Relaxed structures from a DFT study of atomic H adsorbed on bare amorphous Al2O3

They can include metastable forms and reference structures, such as a clean host or a free molecule. Learned potentials proposed many of the starting structures, and made any amorphous part.

A slab (Al36H7O57, net moment 1 μB), relaxed in r2SCAN+rVV10 with the first 52 atoms held:
100
Lattice="10.3634 0 0 -0.0736 10.699 0 0 0 27" pbc="T T F"
H 0.559 4.656 5
H 9.607 0.713 5.199
H 5.632 10.403 5.731
O 0.467 5.129 5.829
O 9.748 10.666 5.761
H 9.216 6.821 6.071
O 5.081 10.394 6.52
H 5.85 3.325 6.611
H 1.074 0.032 6.696
O 8.667 6.339 6.703
O 9.895 2.857 6.856
O 7.309 9.059 6.923
O 7.394 1.112 7.008
O 5.21 2.731 7.013
O 2.407 3.369 7.13
Al 9.449 4.684 7.081
Al 1.776 5.05 7.104
O 2.843 6.349 7.106
Al 8.641 10.293 7.097
O 1.708 0.529 7.281
Al 1.059 2.227 7.485
Al 5.694 1.061 7.626
O 7.882 4.029 7.639
O 9.609 8.793 7.656
Al 8.473 2.212 7.85
Al 5.698 9.097 7.78
Al 8.071 7.673 7.858
O 3.776 9.044 8.201
Al 3.864 3.176 8.336
O 0.419 4.942 8.326
O 9.387 0.712 8.424
Al 3.141 7.388 8.432
O 4.031 1.361 8.509
O 6.329 7.542 8.528
Al 2.936 10.63 8.5
O 5.972 10.427 8.972
Al 6.879 4.149 9.114
O 0.801 2.328 9.245
O 5.134 4.168 9.174
Al 10.305 8.272 9.16
O 1.593 7.613 9.329
O 9.011 7.104 9.36
O 7.605 2.534 9.503
O 2.728 4.054 9.619
Al 0.226 0.58 9.739
O 4.096 6.629 9.674
Al 0.954 4.024 9.782
O 1.936 10.629 9.955
O 7.274 5.504 10.122
Al 5.875 6.843 10.183
O 9.971 9.604 10.252
Al 4.009 4.947 10.604
Al 8.884 5.946 10.712
Al 5.905 10.142 10.682
Al 8.115 1.84 11.002
O 10.118 4.598 10.988
Al 1.952 7.25 11.072
O 6.307 8.412 11.133
O 9.803 1.369 11.187
O 7.279 0.377 11.509
O 2.496 5.668 11.627
O 5.232 5.968 11.646
O 4.44 10.605 11.57
O 4.602 3.502 11.705
Al 2.59 10.411 11.662
O 0.25 7.492 11.832
O 2.703 8.583 11.909
Al 10.096 9.197 11.931
O 2.392 1.551 12.173
O 7.64 2.83 12.425
Al 0.662 1.417 12.497
O 8.663 5.932 12.509
O 0.847 10.376 12.549
Al 3.532 2.66 12.846
Al 5.956 3.256 12.835
Al 6.907 8.368 12.801
O 8.575 9.094 12.842
Al 9.908 4.515 12.858
Al 7.767 10.671 13.211
O -0.019 2.809 13.276
Al 4.862 0.071 13.362
Al 2.424 5.398 13.406
Al 5.123 6.08 13.364
O 5.031 1.832 13.537
O 6.268 9.844 13.607
O 0.717 5.509 13.686
Al -0.023 7.097 13.714
Al 2.735 8.418 13.748
O 3.018 3.896 13.886
O 6.117 4.671 13.885
O 3.555 6.735 13.911
O 6.497 7.082 13.856
Al 8.702 2.615 13.978
Al 7.688 5.686 14.043
O 3.449 9.961 14.02
O 1.151 8.141 14.342
O 8.508 0.99 14.372
O 8.709 4.279 14.399
O 8.93 6.888 14.83
H 8.813 7.476 15.579

A slab (Al36H7O57, net moment 1 μB), relaxed in r2SCAN+rVV10 with the first 52 atoms held:
100
Lattice="10.3634 0 0 -0.0736 10.699 0 0 0 27" pbc="T T F"
H 0.559 4.656 5
H 9.607 0.713 5.199
H 5.632 10.403 5.731
O 0.467 5.129 5.829
O 9.748 10.666 5.761
H 9.216 6.821 6.071
O 5.081 10.394 6.52
H 5.85 3.325 6.611
H 1.074 0.032 6.696
O 8.667 6.339 6.703
O 9.895 2.857 6.856
O 7.309 9.059 6.923
O 7.394 1.112 7.008
O 5.21 2.731 7.013
O 2.407 3.369 7.13
Al 9.449 4.684 7.081
Al 1.776 5.05 7.104
O 2.843 6.349 7.106
Al 8.641 10.293 7.097
O 1.708 0.529 7.281
Al 1.059 2.227 7.485
Al 5.694 1.061 7.626
O 7.882 4.029 7.639
O 9.609 8.793 7.656
Al 8.473 2.212 7.85
Al 5.698 9.097 7.78
Al 8.071 7.673 7.858
O 3.776 9.044 8.201
Al 3.864 3.176 8.336
O 0.419 4.942 8.326
O 9.387 0.712 8.424
Al 3.141 7.388 8.432
O 4.031 1.361 8.509
O 6.329 7.542 8.528
Al 2.936 10.63 8.5
O 5.972 10.427 8.972
Al 6.879 4.149 9.114
O 0.801 2.328 9.245
O 5.134 4.168 9.174
Al 10.305 8.272 9.16
O 1.593 7.613 9.329
O 9.011 7.104 9.36
O 7.605 2.534 9.503
O 2.728 4.054 9.619
Al 0.226 0.58 9.739
O 4.096 6.629 9.674
Al 0.954 4.024 9.782
O 1.936 10.629 9.955
O 7.274 5.504 10.122
Al 5.875 6.843 10.183
O 9.971 9.604 10.252
Al 4.009 4.947 10.604
Al 8.885 5.947 10.713
Al 5.906 10.141 10.681
Al 8.115 1.839 11.002
O 10.117 4.597 10.988
Al 1.951 7.249 11.072
O 6.308 8.412 11.132
O 9.803 1.369 11.186
O 7.28 0.375 11.509
O 2.495 5.667 11.627
O 5.232 5.97 11.647
O 4.44 10.605 11.568
O 4.603 3.503 11.705
Al 2.59 10.41 11.663
O 0.248 7.49 11.829
O 2.702 8.582 11.907
Al 10.097 9.195 11.932
O 2.392 1.552 12.173
O 7.639 2.829 12.425
Al 0.662 1.417 12.495
O 8.662 5.934 12.509
O 0.848 10.377 12.548
Al 3.532 2.662 12.846
Al 5.956 3.256 12.835
Al 6.906 8.367 12.799
O 8.576 9.091 12.845
Al 9.906 4.514 12.858
Al 7.767 10.67 13.212
O -0.019 2.807 13.277
Al 4.862 0.071 13.36
Al 2.423 5.399 13.406
Al 5.122 6.08 13.365
O 5.031 1.833 13.536
O 6.267 9.842 13.606
O 0.716 5.509 13.685
Al -0.028 7.095 13.714
Al 2.732 8.418 13.745
O 3.019 3.898 13.886
O 6.117 4.671 13.885
O 3.553 6.737 13.911
O 6.497 7.083 13.858
Al 8.702 2.613 13.978
Al 7.688 5.686 14.044
O 3.445 9.963 14.014
O 1.147 8.144 14.336
O 8.505 0.989 14.375
O 8.709 4.277 14.396
O 8.928 6.885 14.836
H 8.783 7.507 15.552
